Relaxed structures: CdS0.8125Se0.1875/Cd0.625Mg0.375Se on InP(110)

Each layer is strained to the substrate's lattice, and an alloy is one quasirandom cell.

Bulk Cd0.625Mg0.375Se, strained in its (110) plane (10 Cd, 6 Mg and 16 Se atoms), relaxed in r2SCAN+rVV10:
32
Lattice="8.3226 0 0 0 11.77 0 0 0 8.7941" pbc="T T T"
Se 2.081 10.177 1.049
Se 6.242 10.177 1.049
Cd 0 0.005 1.099
Cd 4.161 0.01 1.098
Se 2.136 4.437 1.094
Se 6.187 4.437 1.094
Cd 0 5.967 1.068
Mg 4.161 5.962 1.074
Se 0 1.441 3.3
Se 4.161 1.382 3.346
Cd 2.101 3.017 3.31
Cd 6.222 3.017 3.31
Se 4.162 7.216 3.3
Cd 2.1 8.844 3.318
Cd 6.223 8.844 3.319
Se 0 7.275 3.358
Mg 4.161 0.022 5.505
Se 2.092 4.483 5.502
Se 6.231 4.483 5.502
Mg 0 5.916 5.519
Mg 4.161 5.96 5.525
Se 2.145 10.25 5.547
Se 6.178 10.25 5.547
Cd 0 11.766 5.501
Se -0.001 7.375 7.623
Se 0 1.449 7.696
Se 4.162 1.394 7.65
Cd 2.099 3.01 7.683
Cd 6.224 3.01 7.683
Se 4.161 7.327 7.695
Mg 2.092 8.823 7.67
Mg 6.229 8.824 7.67

A superlattice of the two layers (52 Cd, 12 Mg, 26 S and 38 Se atoms), relaxed in r2SCAN:
128
Lattice="8.3226 0 0 0 11.77 0 0 0 34.3743" pbc="T T T"
S 2.082 10.219 0.94
S 2.083 4.412 1.037
S 6.24 4.416 1.006
Cd 0.002 5.861 1.022
Cd 4.16 5.865 1.029
S 6.242 10.218 0.961
Cd 4.159 11.685 1.033
Cd 0.003 11.68 1.056
Cd 6.243 2.879 3.024
Cd 2.081 8.774 3.022
Cd 6.242 8.754 3.038
S 0.016 1.446 3.083
S 4.147 1.445 3.065
Cd 2.081 2.936 3.105
S 0.009 7.31 3.102
S 4.152 7.312 3.109
Cd 4.163 0.09 5.214
Cd 8.321 0.089 5.226
S 2.081 4.371 5.215
Se 6.242 4.369 5.2
Cd 0.056 5.909 5.222
Cd 4.106 5.909 5.229
Se 2.081 10.259 5.199
Se 6.242 10.257 5.203
Cd 2.082 2.941 7.324
S 0.008 7.304 7.347
S 0.015 1.456 7.362
S 4.147 1.455 7.353
Cd 6.242 2.887 7.376
S 4.154 7.303 7.356
Cd 2.081 8.772 7.373
Cd 6.242 8.757 7.371
S 2.081 4.378 9.418
S 6.242 4.385 9.418
Cd 0.003 5.832 9.42
Cd 4.159 5.833 9.432
S 2.082 10.27 9.416
S 6.242 10.267 9.417
Cd 0.004 11.729 9.425
Cd 4.158 11.731 9.419
S 0.015 1.447 11.494
S 4.148 1.449 11.489
Cd 2.081 2.934 11.507
Cd 6.243 2.88 11.456
S 0.008 7.307 11.491
S 4.154 7.303 11.51
Cd 2.083 8.771 11.457
Cd 6.241 8.755 11.461
Cd 4.163 0.086 13.633
Cd 8.322 0.082 13.638
S 2.082 4.38 13.603
Se 6.242 4.379 13.619
Cd 0.056 5.907 13.615
Cd 4.107 5.911 13.642
Se 2.083 10.255 13.633
Se 6.24 10.253 13.628
Cd 2.083 2.955 15.71
S 0.009 7.308 15.738
S 0.016 1.482 15.754
S 4.145 1.471 15.758
Cd 6.24 2.897 15.792
S 4.152 7.261 15.807
Cd 6.228 8.729 15.772
Cd 2.094 8.751 15.788
Cd 0.002 0.09 17.874
Cd 4.158 0.096 17.887
Se 2.139 4.433 17.89
Se 6.182 4.44 17.92
Cd 0.002 5.957 17.881
Mg 4.157 5.964 17.863
Se 2.081 10.265 17.941
Se 6.24 10.264 17.919
Se 8.321 1.478 20.115
Cd 2.102 3.051 20.133
Se 4.162 7.229 20.091
Se 4.162 1.417 20.177
Cd 6.22 3.053 20.153
Se 8.321 7.296 20.159
Cd 2.103 8.861 20.164
Cd 6.219 8.867 20.152
Cd 0 0.016 22.308
Mg 4.161 0.03 22.314
Se 2.087 4.528 22.317
Se 6.235 4.532 22.331
Mg 0.001 5.96 22.328
Mg 4.16 5.985 22.324
Se 2.144 10.27 22.387
Se 6.178 10.268 22.382
Se 4.16 1.419 24.447
Se 0 7.407 24.436
Se 0 1.48 24.5
Cd 2.1 3.04 24.488
Cd 6.221 3.038 24.494
Se 4.16 7.348 24.497
Mg 2.097 8.839 24.5
Mg 6.225 8.839 24.498
Cd 0 0.03 26.694
Cd 4.161 0.039 26.693
Se 2.139 4.466 26.697
Se 6.183 4.468 26.697
Cd 0 5.991 26.671
Mg 4.16 5.988 26.667
Se 2.082 10.204 26.656
Se 6.24 10.203 26.656
Se 4.161 1.412 28.943
Se 0 1.474 28.892
Cd 6.221 3.048 28.915
Cd 2.101 3.051 28.921
Se 4.161 7.238 28.888
Cd 2.101 8.867 28.924
Cd 6.221 8.867 28.927
Se 0 7.302 28.96
Cd 0 0.023 31.087
Mg 4.161 0.033 31.086
Se 2.085 4.52 31.115
Se 6.238 4.525 31.101
Mg 0.001 5.965 31.126
Mg 4.161 5.982 31.106
Se 2.142 10.273 31.151
Se 6.18 10.272 31.155
Se 4.162 1.413 33.224
Se 4.163 7.397 33.237
Se 8.321 7.407 33.239
Se 0 1.459 33.292
Cd 2.097 3.03 33.288
Cd 6.226 3.031 33.266
Mg 2.084 8.869 33.29
Mg 6.239 8.874 33.301
